Relaxed structures: MnCo2Al5

In MnCo2Al5, every Co atom was replaced by Fe or Ni. Each began in the structure of MnCo2Al5, and the atoms and the lattice relaxed within its symmetry.

MnCo2Al5 (I4/mmm), spin-polarized, relaxed in SOGGA (VASP):
{"group": "I4/mmm", "cell": {"a": 3.847, "c": 13.683}, "sites": [["Al", "2b", 0, 0, 0.5], ["Al", "8g", 0, 0.5, 0.1417], ["Co", "4e", 0, 0, 0.247], ["Mn", "2a", 0, 0, 0]]}

MnNi2Al5 (I4/mmm), spin-polarized, relaxed in SOGGA (VASP):
{"group": "I4/mmm", "cell": {"a": 3.843, "c": 13.97}, "sites": [["Al", "2b", 0, 0, 0.5], ["Al", "8g", 0, 0.5, 0.1388], ["Mn", "2a", 0, 0, 0], ["Ni", "4e", 0, 0, 0.2481]]}

MnNi2Al5 (I4/mmm), spin-polarized, relaxed in SCAN (VASP):
{"group": "I4/mmm", "cell": {"a": 3.872, "c": 13.886}, "sites": [["Al", "2b", 0, 0, 0.5], ["Al", "8g", 0, 0.5, 0.141], ["Mn", "2a", 0, 0, 0], ["Ni", "4e", 0, 0, 0.2481]]}
